Relaxed structures: Y2O3

Hydrostatic pressure was applied to Y2O3. The atoms and the lattice relaxed at each pressure.

Y2O3 (Pnma), at 2.5 GPa, relaxed in HSE06 (VASP):
{"group": "Pnma", "cell": {"a": 5.927, "b": 3.292, "c": 12.823}, "sites": [["O", "4c", 0.0253, 0.25, 0.6086], ["O", "4c", 0.1288, 0.25, 0.2192], ["O", "4c", 0.1385, 0.75, 0.9371], ["Y", "4c", 0.1813, 0.25, 0.8019], ["Y", "4c", 0.2403, 0.75, 0.5508]]}

Y2O3 (Pnma), at 2.5 GPa, relaxed in PBEsol (Quantum ESPRESSO):
{"group": "Pnma", "cell": {"a": 5.91, "b": 3.285, "c": 12.714}, "sites": [["O", "4c", 0.0235, 0.25, 0.6095], ["O", "4c", 0.1306, 0.25, 0.2192], ["O", "4c", 0.1379, 0.75, 0.9365], ["Y", "4c", 0.1755, 0.25, 0.8005], ["Y", "4c", 0.2397, 0.75, 0.5499]]}

Y2O3 (Pnma), at 2.5 GPa, relaxed in r2SCAN (VASP):
{"group": "Pnma", "cell": {"a": 5.952, "b": 3.304, "c": 12.828}, "sites": [["O", "4c", 0.024, 0.25, 0.6088], ["O", "4c", 0.1304, 0.25, 0.2192], ["O", "4c", 0.1379, 0.75, 0.9368], ["Y", "4c", 0.1778, 0.25, 0.8011], ["Y", "4c", 0.2396, 0.75, 0.5501]]}

Y2O3 (Pnma), at 5 GPa, relaxed in HSE06 (VASP):
{"group": "Pnma", "cell": {"a": 5.903, "b": 3.281, "c": 12.732}, "sites": [["O", "4c", 0.0238, 0.25, 0.609], ["O", "4c", 0.1302, 0.25, 0.2192], ["O", "4c", 0.138, 0.75, 0.9369], ["Y", "4c", 0.1776, 0.25, 0.8013], ["Y", "4c", 0.2395, 0.75, 0.5502]]}

Y2O3 (Pnma), at 5 GPa, relaxed in PBEsol (Quantum ESPRESSO):
{"group": "Pnma", "cell": {"a": 5.886, "b": 3.274, "c": 12.63}, "sites": [["O", "4c", 0.022, 0.25, 0.6097], ["O", "4c", 0.1319, 0.25, 0.2192], ["O", "4c", 0.1373, 0.75, 0.9364], ["Y", "4c", 0.1723, 0.25, 0.8], ["Y", "4c", 0.239, 0.75, 0.5494]]}

Y2O3 (Pnma), at 5 GPa, relaxed in r2SCAN (VASP):
{"group": "Pnma", "cell": {"a": 5.928, "b": 3.292, "c": 12.741}, "sites": [["O", "4c", 0.0227, 0.25, 0.6092], ["O", "4c", 0.1317, 0.25, 0.2191], ["O", "4c", 0.1374, 0.75, 0.9367], ["Y", "4c", 0.1744, 0.25, 0.8006], ["Y", "4c", 0.2388, 0.75, 0.5496]]}

Y2O3 (Pnma), at 7.5 GPa, relaxed in HSE06 (VASP):
{"group": "Pnma", "cell": {"a": 5.879, "b": 3.27, "c": 12.651}, "sites": [["O", "4c", 0.0226, 0.25, 0.6093], ["O", "4c", 0.1314, 0.25, 0.2191], ["O", "4c", 0.1375, 0.75, 0.9368], ["Y", "4c", 0.1744, 0.25, 0.8008], ["Y", "4c", 0.2388, 0.75, 0.5498]]}

Y2O3 (Pnma), at 7.5 GPa, relaxed in PBEsol (Quantum ESPRESSO):
{"group": "Pnma", "cell": {"a": 5.862, "b": 3.263, "c": 12.556}, "sites": [["O", "4c", 0.0208, 0.25, 0.6099], ["O", "4c", 0.133, 0.25, 0.2192], ["O", "4c", 0.1369, 0.75, 0.9363], ["Y", "4c", 0.1696, 0.25, 0.7996], ["Y", "4c", 0.2384, 0.75, 0.5491]]}

Y2O3 (Pnma), at 7.5 GPa, relaxed in r2SCAN (VASP):
{"group": "Pnma", "cell": {"a": 5.904, "b": 3.282, "c": 12.665}, "sites": [["O", "4c", 0.0215, 0.25, 0.6094], ["O", "4c", 0.1328, 0.25, 0.2191], ["O", "4c", 0.137, 0.75, 0.9366], ["Y", "4c", 0.1717, 0.25, 0.8002], ["Y", "4c", 0.2382, 0.75, 0.5492]]}

Y2O3 (Pnma), at 10 GPa, relaxed in HSE06 (VASP):
{"group": "Pnma", "cell": {"a": 5.857, "b": 3.26, "c": 12.578}, "sites": [["O", "4c", 0.0214, 0.25, 0.6095], ["O", "4c", 0.1325, 0.25, 0.2191], ["O", "4c", 0.137, 0.75, 0.9367], ["Y", "4c", 0.1717, 0.25, 0.8004], ["Y", "4c", 0.2382, 0.75, 0.5494]]}

Y2O3 (Pnma), at 10 GPa, relaxed in PBEsol (Quantum ESPRESSO):
{"group": "Pnma", "cell": {"a": 5.839, "b": 3.253, "c": 12.487}, "sites": [["O", "4c", 0.0196, 0.25, 0.6101], ["O", "4c", 0.134, 0.25, 0.2193], ["O", "4c", 0.1365, 0.75, 0.9363], ["Y", "4c", 0.1673, 0.25, 0.7994], ["Y", "4c", 0.2378, 0.75, 0.5488]]}

Y2O3 (Pnma), at 10 GPa, relaxed in r2SCAN (VASP):
{"group": "Pnma", "cell": {"a": 5.881, "b": 3.271, "c": 12.595}, "sites": [["O", "4c", 0.0204, 0.25, 0.6097], ["O", "4c", 0.1338, 0.25, 0.2191], ["O", "4c", 0.1366, 0.75, 0.9365], ["Y", "4c", 0.1693, 0.25, 0.7999], ["Y", "4c", 0.2377, 0.75, 0.5489]]}
